Relaxed structures from a DFT study of Cu at the Σ9 (114)[1-10] symmetric tilt grain boundary in bcc Mo

They can include metastable forms and reference structures, such as a clean host or a free molecule. Learned potentials proposed many of the starting structures, and made any amorphous part.

A bicrystal and its third vector (CuMo35), relaxed in r2SCAN:
36
Lattice="4.4559 0 0 -2.2279 4.7262 -0.0058 -0.0001 -0.0334 26.9755" pbc="T T T"
Mo 1.113 3.701 0.085
Mo 1.113 1.076 0.253
Mo -1.115 3.179 1.46
Mo 3.341 0.619 2.085
Mo 1.113 2.654 2.859
Mo 1.113 0.055 3.55
Mo 3.341 2.122 4.343
Mo 1.113 4.247 5.048
Mo 1.113 1.615 5.808
Mo -1.115 3.728 6.52
Mo 3.341 1.082 7.317
Mo 1.113 3.192 8.029
Mo 1.113 0.565 8.783
Mo -1.115 2.68 9.478
Mo 3.341 0.02 10.291
Mo 1.113 2.151 10.991
Mo -1.115 4.219 11.732
Mo 3.341 1.738 12.327
Cu 1.113 1.165 13.583
Mo 1.113 3.833 13.665
Mo 3.341 1.466 14.856
Mo -1.115 4.051 15.374
Mo 1.113 1.996 16.185
Mo 1.113 4.59 16.901
Mo -1.115 2.523 17.7
Mo 1.113 0.404 18.384
Mo 1.113 3.036 19.142
Mo 3.341 0.933 19.868
Mo -1.115 3.575 20.658
Mo 1.113 1.459 21.362
Mo 1.113 4.087 22.118
Mo 3.341 1.964 22.838
Mo -1.115 4.628 23.624
Mo 1.113 2.503 24.326
Mo 3.341 0.476 25.049
Mo -1.115 3.022 25.714
